Relaxed structures: Pnma LaGaO3(110) on R-3m CsICl2(01-12)

2 cells of LaGaO3(110) on 3 of CsICl2(01-12), with [001] along [01-1-1]; the film is strained by −1.2% and −1.7% in the plane and +1.2% along its normal. The learned potential PET-MAD placed the film on the substrate, for up to three pairs of terminations. DFT then relaxed up to 6 Å on each side of the interface, with the rest of the substrate held and the rest of the film rigid, and the same atoms of each slab alone.

The interface (30 Cl, 15 Cs, 36 Ga, 15 I, 36 La and 108 O atoms), relaxed in r2SCAN+rVV10:
240
Lattice="5.4435 0 0 0 18.7087 0 0 0 56" pbc="T T F"
Cl 1.218 3.114 7.378
Cl 1.218 9.35 7.378
Cl 1.218 15.586 7.378
I 4.774 3.12 9.043
I 4.774 9.356 9.043
I 4.774 15.592 9.043
Cs 2.05 0.005 9.211
Cs 2.05 6.242 9.211
Cs 2.05 12.478 9.211
Cl 2.854 3.122 10.794
Cl 2.854 9.359 10.794
Cl 2.854 15.595 10.794
Cl 4.806 0.005 11.506
Cl 4.806 6.242 11.506
Cl 4.806 12.478 11.506
I 2.892 0 13.207
Cs 0.171 3.118 13.207
I 2.892 6.236 13.207
Cs 0.171 9.354 13.207
I 2.892 12.473 13.207
Cs 0.171 15.591 13.207
Cl 0.978 0 14.895
Cl 0.978 6.236 14.895
Cl 0.978 12.473 14.895
Cl 2.935 3.118 15.57
Cl 2.935 9.354 15.57
Cl 2.935 15.591 15.57
Cs 3.743 0 17.258
I 1.021 3.118 17.258
Cs 3.743 6.236 17.258
I 1.021 9.354 17.258
Cs 3.743 12.473 17.258
I 1.021 15.591 17.258
Cl 4.551 3.118 18.945
Cl 4.551 9.354 18.945
Cl 4.551 15.591 18.945
Cl 1.063 0 19.62
Cl 1.063 6.236 19.62
Cl 1.063 12.473 19.62
I 4.593 0 21.308
Cs 1.871 3.118 21.308
I 4.593 6.236 21.308
Cs 1.871 9.354 21.308
I 4.593 12.473 21.308
Cs 1.871 15.591 21.308
Cl 2.627 18.677 22.933
Cl 2.69 6.264 23.029
Cl 2.682 12.488 23.009
Cl 4.755 15.412 23.601
Cl 4.525 3.286 23.804
Cl 4.669 9.359 23.761
Cs 5.378 18.512 25.069
Cs 0.055 12.402 25.389
I 2.897 15.696 25.399
I 2.875 2.551 25.555
I 2.926 9.584 25.652
Cs 0.138 6.686 26.036
Cl 1.139 16.133 27.131
Cl 1.353 1.581 27.457
Cl 1.23 9.787 27.526
O 3.367 6.64 28.021
O 0.653 13.315 28.213
La 2.85 4.377 28.487
O 3.812 11.61 28.522
La 2.886 13.691 28.468
O 3.981 2.354 28.609
O 0.5 4.598 28.578
O 4.083 15.824 28.6
Ga 5.434 12.11 29.413
Ga 0.074 2.929 29.477
Ga 2.918 7.403 29.561
Ga 2.944 16.745 29.633
O 1.534 17.797 30.071
O 1.527 8.35 30.26
La 2.976 1.155 30.406
La 2.897 10.493 30.413
O 1.77 3.213 30.521
O 2.583 5.826 30.559
O 5.339 10.641 30.624
O 1.739 12.546 30.591
O 4.432 13.283 30.579
O 2.421 15.191 30.578
La 0.084 15.368 30.578
O 5.384 1.316 30.678
La 0.18 5.953 30.703
O 4.218 8.065 30.746
O 4.484 3.9 30.761
O 4.166 17.502 30.872
Ga 0.246 9.022 31.624
Ga 0.287 18.391 31.616
Ga 2.901 13.669 31.724
Ga 2.92 4.321 31.757
O 1.782 0.524 32.525
O 1.717 9.92 32.54
La 0.239 2.666 32.732
La 0.25 12.059 32.709
O 0.587 16.776 32.712
O 1.385 4.836 32.831
O 4.097 5.45 32.845
O 0.557 7.442 32.772
O 4.154 14.787 32.757
O 3.254 2.808 32.908
O 3.303 12.156 32.882
O 1.454 14.153 32.927
La 2.959 7.56 32.952
La 2.97 16.901 32.981
O 4.488 0.32 33.135
O 4.43 9.642 33.079
Ga 0.208 15.247 33.934
Ga 2.941 1.217 33.962
Ga 0.193 5.9 33.962
Ga 2.933 10.582 33.954
O 1.404 2.127 34.784
O 1.404 11.481 34.784
La 2.907 4.28 34.99
O 4.397 6.945 35.021
O 2.574 8.993 35.05
La 2.907 13.634 34.99
O 4.397 16.299 35.021
O 2.574 18.348 35.05
O 5.296 4.365 35.135
O 5.296 13.719 35.135
O 1.672 6.418 35.171
La 0.186 9.079 35.199
O 1.672 15.772 35.171
La 0.186 18.434 35.199
O 4.124 1.88 35.405
O 4.124 11.235 35.405
Ga 0.215 2.782 36.227
Ga 2.936 7.459 36.229
Ga 0.215 12.136 36.227
Ga 2.936 16.813 36.229
O 1.747 3.68 37.054
O 1.747 13.034 37.054
O 0.576 1.196 37.318
La 0.243 5.838 37.261
O 4.196 8.499 37.292
O 0.576 10.55 37.318
La 0.243 15.193 37.261
O 4.196 17.854 37.292
O 3.298 5.921 37.403
O 1.478 7.974 37.438
O 3.298 15.275 37.403
O 1.478 17.329 37.438
La 2.966 1.284 37.469
La 2.966 10.639 37.469
O 4.471 3.439 37.674
O 4.471 12.793 37.674
Ga 2.937 4.338 38.496
Ga 0.215 9.016 38.497
Ga 2.937 13.693 38.496
Ga 0.215 18.371 38.497
O 1.404 5.242 39.321
O 1.404 14.596 39.321
La 2.907 7.395 39.527
La 2.907 16.749 39.527
O 4.397 0.706 39.557
O 2.574 2.754 39.587
O 4.397 10.06 39.557
O 2.574 12.108 39.587
O 1.672 0.178 39.708
La 0.186 2.84 39.736
O 5.296 7.48 39.672
O 1.672 9.533 39.708
La 0.186 12.194 39.736
O 5.296 16.834 39.672
O 4.124 4.995 39.942
O 4.124 14.35 39.942
Ga 2.936 1.219 40.766
Ga 0.215 5.896 40.764
Ga 2.936 10.574 40.766
Ga 0.215 15.251 40.764
O 1.747 6.795 41.591
O 1.747 16.149 41.591
O 4.196 2.26 41.829
La 0.243 8.953 41.797
O 4.196 11.614 41.829
La 0.243 18.308 41.797
O 0.576 4.311 41.855
O 3.298 9.036 41.94
O 0.576 13.665 41.855
O 3.298 18.39 41.94
O 1.478 1.735 41.975
La 2.966 4.399 42.005
O 1.478 11.089 41.975
La 2.966 13.754 42.005
O 4.471 6.554 42.21
O 4.471 15.908 42.21
Ga 0.215 2.777 43.034
Ga 2.937 7.453 43.033
Ga 0.215 12.131 43.034
Ga 2.937 16.808 43.033
O 1.413 8.371 43.883
O 1.413 17.726 43.883
La 2.905 1.148 44.006
O 4.419 3.877 44.032
La 2.905 10.502 44.006
O 4.419 13.231 44.032
O 2.588 5.889 44.116
O 2.588 15.243 44.116
O 1.719 3.254 44.212
O 1.719 12.609 44.212
O 5.293 1.264 44.279
La 0.182 5.965 44.264
O 5.293 10.619 44.279
La 0.182 15.319 44.264
O 4.138 8.156 44.435
O 4.138 17.51 44.435
Ga 2.993 4.343 45.253
Ga 2.993 13.697 45.253
Ga 0.163 9.011 45.365
Ga 0.163 18.366 45.365
O 1.71 0.545 46.127
O 1.71 9.9 46.127
O 0.497 7.364 46.334
O 0.497 16.719 46.334
O 3.469 2.814 46.383
O 1.476 4.738 46.386
O 4.143 5.468 46.382
O 3.469 12.169 46.383
O 1.476 14.092 46.386
O 4.143 14.822 46.382
La 0.368 2.675 46.457
La 2.922 7.51 46.486
La 0.368 12.029 46.457
La 2.922 16.864 46.486
O 4.36 0.208 46.939
O 4.36 9.563 46.939
Ga 2.95 1.27 47.351
Ga 2.95 10.624 47.351
Ga 0.441 5.864 47.54
Ga 0.441 15.218 47.54
O 2.058 6.442 48.41
O 2.058 15.796 48.41
O 1.925 2.198 48.482
La 2.985 4.357 48.525
O 1.925 11.553 48.482
La 2.985 13.712 48.525
O 5.257 4.507 48.622
O 5.257 13.861 48.622

The strained slab of Pnma LaGaO3(110) alone (36 Ga, 36 La and 108 O atoms), relaxed in r2SCAN+rVV10:
180
Lattice="5.4435 0 0 0 18.7087 0 0 0 33.6" pbc="T T F"
O 0.596 4.194 6.703
La 2.876 4.301 6.74
O 0.596 13.547 6.703
La 2.876 13.656 6.74
O 3.918 6.439 6.806
O 3.918 15.793 6.806
O 3.828 2.239 6.884
O 3.827 11.594 6.884
Ga 5.431 2.807 7.77
Ga 5.431 12.161 7.77
Ga 2.914 7.385 7.939
Ga 2.914 16.74 7.939
O 1.504 8.447 8.348
O 1.504 17.801 8.348
La 2.932 1.145 8.803
La 0.06 5.97 8.824
La 2.932 10.5 8.803
La 0.06 15.324 8.825
O 1.71 3.183 8.905
O 4.382 3.919 8.92
O 2.398 5.848 8.918
O 1.71 12.538 8.905
O 4.382 13.273 8.92
O 2.398 15.203 8.918
O 5.357 1.292 8.962
O 5.357 10.646 8.962
O 4.155 8.109 9.157
O 4.155 17.463 9.157
Ga 0.252 9.001 9.926
Ga 0.252 18.356 9.927
Ga 2.866 4.311 10.04
Ga 2.866 13.665 10.04
O 1.726 0.497 10.854
O 1.726 9.851 10.854
La 0.23 2.686 11.042
O 0.572 7.388 11.001
La 0.23 12.04 11.042
O 0.572 16.742 11.001
O 4.133 5.404 11.083
O 4.133 14.758 11.083
O 3.273 2.761 11.173
O 1.438 4.773 11.249
O 3.273 12.116 11.173
O 1.438 14.127 11.248
La 2.95 7.505 11.283
La 2.95 16.86 11.283
O 4.45 0.281 11.414
O 4.45 9.635 11.414
Ga 0.193 5.875 12.235
Ga 0.193 15.23 12.235
Ga 2.93 1.198 12.268
Ga 2.93 10.552 12.268
O 1.396 2.108 13.087
O 1.396 11.463 13.087
La 2.899 4.262 13.294
O 4.389 6.926 13.324
La 2.899 13.616 13.294
O 4.389 16.281 13.324
O 5.287 4.346 13.438
O 2.566 8.975 13.353
O 5.287 13.701 13.438
O 2.566 18.329 13.353
O 1.663 6.399 13.474
La 0.177 9.061 13.502
O 1.663 15.754 13.474
La 0.177 18.415 13.502
O 4.115 1.862 13.708
O 4.115 11.216 13.708
Ga 0.206 2.763 14.53
Ga 2.927 7.441 14.532
Ga 0.206 12.118 14.53
Ga 2.927 16.795 14.532
O 1.739 3.662 15.358
O 1.739 13.016 15.358
O 0.567 1.178 15.621
La 0.234 5.82 15.564
O 4.188 8.481 15.595
O 0.567 10.532 15.621
La 0.234 15.174 15.564
O 4.188 17.835 15.595
O 3.29 5.902 15.706
O 1.469 7.956 15.742
O 3.29 15.257 15.706
O 1.469 17.31 15.742
La 2.957 1.266 15.772
La 2.957 10.62 15.772
O 4.463 3.421 15.977
O 4.463 12.775 15.977
Ga 2.928 4.32 16.799
Ga 0.207 8.998 16.8
Ga 2.928 13.674 16.799
Ga 0.207 18.352 16.8
O 1.396 5.223 17.624
O 1.396 14.578 17.624
La 2.899 7.377 17.831
La 2.899 16.731 17.831
O 4.389 0.687 17.861
O 2.566 2.736 17.89
O 4.389 10.041 17.861
O 2.566 12.09 17.89
O 1.663 0.16 18.011
La 0.177 2.822 18.039
O 5.287 7.461 17.975
O 1.663 9.514 18.011
La 0.177 12.176 18.039
O 5.287 16.816 17.975
O 4.115 4.977 18.245
O 4.115 14.331 18.245
Ga 2.927 1.201 19.069
Ga 0.206 5.878 19.067
Ga 2.927 10.555 19.069
Ga 0.206 15.232 19.067
O 1.739 6.777 19.895
O 1.739 16.131 19.895
O 4.188 2.242 20.132
La 0.234 8.935 20.101
O 4.188 11.596 20.132
La 0.234 18.289 20.101
O 0.567 4.293 20.158
O 3.29 9.017 20.243
O 0.567 13.647 20.158
O 3.29 18.372 20.243
O 1.469 1.716 20.279
La 2.957 4.381 20.309
O 1.469 11.071 20.279
La 2.957 13.735 20.309
O 4.463 6.535 20.514
O 4.463 15.89 20.514
Ga 0.207 2.759 21.337
Ga 2.928 7.435 21.336
Ga 0.207 12.113 21.337
Ga 2.928 16.789 21.336
O 1.404 8.353 22.186
O 1.404 17.707 22.186
La 2.897 1.129 22.309
O 4.411 3.858 22.336
La 2.897 10.484 22.309
O 4.411 13.213 22.336
O 2.579 5.87 22.42
O 2.579 15.225 22.42
O 1.711 3.236 22.515
O 1.711 12.59 22.515
O 5.285 1.246 22.582
La 0.173 5.946 22.567
O 5.285 10.6 22.582
La 0.173 15.3 22.567
O 4.129 8.137 22.738
O 4.129 17.492 22.738
Ga 2.985 4.324 23.556
Ga 2.985 13.679 23.556
Ga 0.155 8.993 23.669
Ga 0.155 18.347 23.669
O 1.702 0.527 24.43
O 1.702 9.881 24.43
O 0.489 7.346 24.637
O 0.489 16.7 24.637
O 3.461 2.796 24.686
O 1.467 4.72 24.689
O 4.134 5.45 24.685
O 3.461 12.15 24.686
O 1.467 14.074 24.689
O 4.134 14.804 24.685
La 0.359 2.656 24.76
La 2.914 7.492 24.789
La 0.359 12.011 24.76
La 2.914 16.846 24.789
O 4.352 0.19 25.242
O 4.352 9.544 25.242
Ga 2.941 1.251 25.654
Ga 2.941 10.606 25.654
Ga 0.432 5.845 25.843
Ga 0.432 15.2 25.843
O 2.05 6.423 26.713
O 2.05 15.778 26.713
O 1.917 2.18 26.786
La 2.977 4.339 26.828
O 1.917 11.534 26.786
La 2.977 13.693 26.828
O 5.249 4.489 26.926
O 5.249 13.843 26.926

The interface (30 Cl, 15 Cs, 36 Ga, 15 I, 36 La and 108 O atoms), relaxed in r2SCAN+rVV10:
240
Lattice="5.4435 0 0 0 18.7087 0 0 0 56" pbc="T T F"
Cl 1.218 3.114 7.05
Cl 1.218 9.35 7.05
Cl 1.218 15.586 7.05
I 4.774 3.12 8.716
I 4.774 9.356 8.716
I 4.774 15.592 8.716
Cs 2.05 0.005 8.883
Cs 2.05 6.242 8.883
Cs 2.05 12.478 8.883
Cl 2.854 3.122 10.466
Cl 2.854 9.359 10.466
Cl 2.854 15.595 10.466
Cl 4.806 0.005 11.178
Cl 4.806 6.242 11.178
Cl 4.806 12.478 11.178
I 2.892 0 12.879
Cs 0.171 3.118 12.879
I 2.892 6.236 12.879
Cs 0.171 9.354 12.879
I 2.892 12.473 12.879
Cs 0.171 15.591 12.879
Cl 0.978 0 14.567
Cl 0.978 6.236 14.567
Cl 0.978 12.473 14.567
Cl 2.935 3.118 15.242
Cl 2.935 9.354 15.242
Cl 2.935 15.591 15.242
Cs 3.743 0 16.93
I 1.021 3.118 16.93
Cs 3.743 6.236 16.93
I 1.021 9.354 16.93
Cs 3.743 12.473 16.93
I 1.021 15.591 16.93
Cl 4.551 3.118 18.618
Cl 4.551 9.354 18.618
Cl 4.551 15.591 18.618
Cl 1.063 0 19.293
Cl 1.063 6.236 19.293
Cl 1.063 12.473 19.293
I 4.593 0 20.981
Cs 1.871 3.118 20.981
I 4.593 6.236 20.981
Cs 1.871 9.354 20.981
I 4.593 12.473 20.981
Cs 1.871 15.591 20.981
Cl 2.73 0.083 22.699
Cl 2.693 6.127 22.691
Cl 2.69 12.502 22.684
Cl 4.279 9.301 23.493
Cl 5.277 2.83 23.702
Cl 0.424 16.841 23.89
Cs 0.108 6.239 24.757
I 3.949 15.605 24.767
I 2.308 9.196 25.184
I 3.421 3.191 25.358
Cs 4.839 12.094 25.78
Cl 2.046 14.206 26.07
Cs 0.63 0.293 26.563
Cl 0.301 9.045 26.744
Cl 1.521 3.708 27.031
O 3.296 18.089 27.862
La 3.415 6.053 28.095
La 3.536 15.722 28.213
O 2.825 8.245 28.318
O 0.318 6.294 28.413
O 4.539 13.5 28.565
O 0.409 15.984 28.585
O 4.37 3.958 28.706
Ga 3.423 0.031 29.503
Ga 0.493 4.708 29.473
Ga 0.573 14.187 29.49
Ga 3.499 9.296 29.579
O 2.303 5.592 30.096
O 4.774 10.455 30.13
O 2.308 14.859 30.086
La 0.856 7.744 30.269
O 4.71 0.986 30.369
La 3.485 12.578 30.521
O 3.682 17.136 30.511
O 2.005 0.57 30.557
La 3.433 3.221 30.631
O 1.061 3.251 30.576
O 2.092 9.926 30.635
O 1.083 12.609 30.56
La 0.684 17.159 30.576
O 3.958 7.887 30.749
O 4.992 5.421 30.968
O 4.982 14.786 30.976
Ga 0.692 1.621 31.537
Ga 0.703 10.941 31.489
Ga 3.447 6.274 31.693
Ga 3.396 15.582 31.688
O 1.852 7.125 32.407
O 1.859 16.435 32.481
O 4.769 11.885 32.597
La 3.406 0.003 32.74
O 4.819 2.536 32.681
O 3.055 4.66 32.744
O 3.067 14.012 32.75
O 0.374 0.012 32.762
O 0.351 9.4 32.767
La 3.411 9.354 32.757
O 2.097 2.072 32.878
La 0.667 4.722 32.913
O 2.046 11.469 32.901
La 0.683 13.989 32.9
O 4.553 16.337 33.096
O 4.564 6.897 33.181
Ga 3.399 3.123 33.904
Ga 0.684 7.797 33.87
Ga 3.395 12.459 33.886
Ga 0.681 17.134 33.918
O 2.217 8.69 34.73
O 2.217 18.044 34.73
La 0.715 1.489 34.936
La 0.715 10.843 34.936
O 4.668 4.154 34.967
O 1.048 6.202 34.996
O 4.668 13.508 34.967
O 1.048 15.556 34.996
O 3.769 1.573 35.081
O 1.95 3.626 35.117
La 3.436 6.288 35.145
O 3.769 10.928 35.081
O 1.95 12.981 35.117
La 3.436 15.643 35.145
O 4.941 8.443 35.351
O 4.941 17.798 35.351
Ga 0.686 4.668 36.175
Ga 3.407 9.345 36.173
Ga 0.686 14.022 36.175
Ga 3.407 18.699 36.173
O 1.874 0.889 37
O 1.874 10.243 37
La 3.379 3.047 37.206
O 4.869 5.708 37.238
La 3.379 12.401 37.206
O 4.869 15.062 37.238
O 0.324 3.13 37.349
O 3.046 7.759 37.264
O 0.324 12.484 37.349
O 3.046 17.113 37.264
O 2.144 5.183 37.384
La 0.656 7.848 37.414
O 2.144 14.537 37.384
La 0.656 17.202 37.414
O 4.594 0.648 37.619
O 4.594 10.002 37.619
Ga 0.685 1.547 38.442
Ga 3.406 6.225 38.443
Ga 0.685 10.901 38.442
Ga 3.406 15.579 38.443
O 2.217 2.45 39.267
O 2.217 11.805 39.267
La 0.715 4.604 39.473
O 4.668 7.269 39.503
O 1.048 9.317 39.533
La 0.715 13.958 39.473
O 4.668 16.623 39.503
O 1.048 18.671 39.533
O 3.769 4.688 39.618
O 3.769 14.043 39.618
La 3.436 0.049 39.681
O 1.95 6.741 39.653
La 3.436 9.403 39.681
O 1.95 16.096 39.653
O 4.941 2.204 39.888
O 4.941 11.558 39.888
Ga 3.407 3.105 40.71
Ga 0.686 7.782 40.712
Ga 3.407 12.46 40.71
Ga 0.686 17.137 40.712
O 1.874 4.004 41.537
O 1.874 13.358 41.537
La 3.379 6.162 41.743
La 3.379 15.516 41.743
O 3.046 1.52 41.8
O 4.869 8.823 41.775
O 3.046 10.874 41.8
O 4.869 18.177 41.775
O 0.324 6.245 41.886
O 2.144 8.298 41.921
O 0.324 15.599 41.886
O 2.144 17.652 41.921
La 0.656 1.608 41.951
La 0.656 10.962 41.951
O 4.594 3.763 42.156
O 4.594 13.117 42.156
Ga 0.685 4.662 42.979
Ga 3.406 9.34 42.98
Ga 0.685 14.016 42.979
Ga 3.406 18.694 42.98
O 2.261 5.485 43.762
O 2.261 14.84 43.762
O 4.717 1.014 44.01
La 0.689 7.782 43.965
O 4.717 10.368 44.01
La 0.689 17.137 43.965
O 1.006 3.08 44.129
O 3.745 7.793 44.107
O 1.006 12.434 44.129
O 3.745 17.147 44.107
O 1.985 0.55 44.213
La 3.406 3.099 44.163
O 1.985 9.904 44.213
La 3.406 12.454 44.163
O 4.948 5.342 44.41
O 4.948 14.696 44.41
Ga 3.405 6.22 45.179
Ga 3.405 15.574 45.179
Ga 0.669 1.496 45.373
Ga 0.669 10.851 45.373
O 1.821 7.026 45.883
O 1.821 16.381 45.883
O 4.799 2.572 46.309
La 3.345 9.222 46.316
O 4.799 11.926 46.309
La 3.345 18.576 46.316
La 0.62 4.69 46.404
O 3.046 4.686 46.366
O 0.298 9.223 46.35
La 0.62 14.044 46.404
O 3.046 14.041 46.366
O 0.298 18.578 46.35
O 2.132 2.068 46.523
O 2.132 11.423 46.523
O 4.521 6.91 46.721
O 4.521 16.264 46.721
Ga 3.369 3.073 47.398
Ga 0.847 7.684 47.379
Ga 3.369 12.428 47.398
Ga 0.847 17.039 47.379
O 2.417 8.343 48.226
O 2.417 17.697 48.226
O 0.922 6.018 48.361
O 0.922 15.373 48.361
La 3.284 6.105 48.6
La 3.284 15.459 48.6
O 3.592 3.878 48.942
O 3.592 13.232 48.942

The strained slab of Pnma LaGaO3(110) alone (36 Ga, 36 La and 108 O atoms), relaxed in r2SCAN+rVV10:
180
Lattice="5.4435 0 0 0 18.7087 0 0 0 34.56" pbc="T T F"
O 3.238 17.914 6.806
La 3.122 6.034 6.908
O 0.728 5.996 7.093
O 2.82 8.27 7.136
La 3.507 15.683 7.075
O 0.467 15.793 7.351
O 4.173 4.019 7.478
O 4.414 13.495 7.484
Ga 0.347 4.597 8.225
Ga 3.429 0.033 8.344
Ga 0.535 14.13 8.34
Ga 3.48 9.301 8.433
O 4.71 10.488 9.03
O 2.301 14.916 8.998
O 2.407 5.661 9.071
La 0.888 7.656 9.193
O 4.621 1.065 9.254
O 1.035 3.214 9.278
La 0.744 17.106 9.321
O 1.975 0.527 9.402
O 1.083 12.591 9.366
La 3.468 12.594 9.402
O 3.777 17.155 9.392
La 3.377 3.24 9.516
O 2.036 9.849 9.486
O 4.017 7.915 9.59
O 5.075 5.453 9.756
O 5.005 14.793 9.837
Ga 0.695 10.937 10.336
Ga 0.674 1.6 10.361
Ga 3.504 6.29 10.535
Ga 3.42 15.6 10.546
O 1.907 7.165 11.295
O 1.875 16.488 11.31
O 4.869 2.595 11.521
O 4.812 11.913 11.469
O 0.369 0.044 11.614
O 3.096 4.683 11.607
O 0.355 9.416 11.634
La 3.425 9.374 11.598
O 3.077 14.04 11.624
La 3.411 18.698 11.559
O 2.124 2.118 11.664
O 2.082 11.478 11.717
La 0.699 4.739 11.764
La 0.697 14.023 11.76
O 4.623 6.886 12.01
O 4.57 16.337 11.965
Ga 0.708 7.819 12.73
Ga 3.415 12.477 12.736
Ga 3.428 3.133 12.751
Ga 0.697 17.157 12.753
O 2.237 8.706 13.576
O 2.237 18.06 13.576
La 0.734 1.505 13.782
O 4.688 4.169 13.812
O 1.067 6.218 13.842
La 0.734 10.859 13.782
O 4.688 13.524 13.812
O 1.067 15.572 13.842
O 3.789 1.589 13.927
O 3.789 10.944 13.927
O 1.969 3.642 13.962
La 3.455 6.304 13.99
O 1.969 12.996 13.962
La 3.455 15.658 13.99
O 4.961 8.459 14.197
O 4.961 17.814 14.197
Ga 3.426 0.006 15.019
Ga 0.705 4.683 15.02
Ga 3.426 9.36 15.019
Ga 0.705 14.038 15.02
O 1.894 0.905 15.846
O 1.894 10.259 15.846
La 3.398 3.063 16.052
O 4.888 5.724 16.084
O 3.065 7.775 16.11
La 3.398 12.417 16.052
O 4.888 15.078 16.084
O 3.065 17.129 16.11
O 0.343 3.145 16.195
O 2.163 5.199 16.23
O 0.343 12.5 16.195
O 2.163 14.553 16.23
La 0.675 7.863 16.26
La 0.675 17.218 16.26
O 4.614 0.663 16.465
O 4.614 10.018 16.465
Ga 0.704 1.563 17.288
Ga 3.426 6.241 17.289
Ga 0.704 10.917 17.288
Ga 3.426 15.595 17.289
O 2.237 2.466 18.113
O 2.237 11.82 18.113
La 0.734 4.62 18.319
O 4.688 7.284 18.349
La 0.734 13.974 18.319
O 4.688 16.639 18.349
O 1.067 9.333 18.378
O 1.067 18.687 18.378
La 3.455 0.065 18.527
O 3.789 4.704 18.464
O 1.969 6.757 18.499
La 3.455 9.419 18.527
O 3.789 14.058 18.464
O 1.969 16.111 18.499
O 4.961 2.22 18.733
O 4.961 11.574 18.733
Ga 3.426 3.121 19.556
Ga 0.705 7.798 19.557
Ga 3.426 12.475 19.556
Ga 0.705 17.153 19.557
O 1.894 4.019 20.383
O 1.894 13.374 20.383
O 3.065 1.535 20.646
La 3.398 6.178 20.589
O 4.888 8.839 20.621
O 3.065 10.89 20.646
La 3.398 15.532 20.589
O 4.888 18.193 20.621
O 0.343 6.26 20.731
O 0.343 15.615 20.731
La 0.675 1.624 20.797
O 2.163 8.314 20.767
La 0.675 10.978 20.797
O 2.163 17.668 20.767
O 4.614 3.778 21.002
O 4.614 13.133 21.002
Ga 3.426 0.001 21.825
Ga 0.704 4.678 21.825
Ga 3.426 9.356 21.825
Ga 0.704 14.032 21.825
O 2.281 5.501 22.608
O 2.281 14.856 22.608
La 0.708 7.798 22.811
La 0.708 17.152 22.811
O 4.736 1.03 22.856
O 4.736 10.384 22.856
O 1.025 3.096 22.974
La 3.425 3.115 23.009
O 3.765 7.809 22.953
O 1.025 12.45 22.974
La 3.425 12.469 23.009
O 3.765 17.163 22.953
O 2.004 0.566 23.059
O 2.004 9.92 23.059
O 4.967 5.358 23.256
O 4.967 14.712 23.256
Ga 3.424 6.235 24.025
Ga 3.424 15.59 24.025
Ga 0.688 1.512 24.219
Ga 0.688 10.866 24.219
O 1.84 7.042 24.728
O 1.84 16.396 24.728
O 4.818 2.588 25.155
O 3.066 4.702 25.212
O 0.317 9.239 25.196
La 3.365 9.238 25.162
O 4.818 11.942 25.155
O 3.066 14.056 25.212
O 0.317 18.593 25.196
La 3.365 18.592 25.162
La 0.639 4.706 25.25
La 0.639 14.06 25.25
O 2.151 2.084 25.368
O 2.151 11.439 25.368
O 4.54 6.926 25.567
O 4.54 16.28 25.567
Ga 3.389 3.089 26.244
Ga 0.866 7.7 26.225
Ga 3.389 12.444 26.244
Ga 0.866 17.055 26.225
O 2.436 8.358 27.072
O 2.436 17.713 27.072
O 0.942 6.034 27.207
O 0.942 15.388 27.207
La 3.304 6.121 27.446
La 3.304 15.475 27.446
O 3.612 3.894 27.788
O 3.612 13.248 27.788
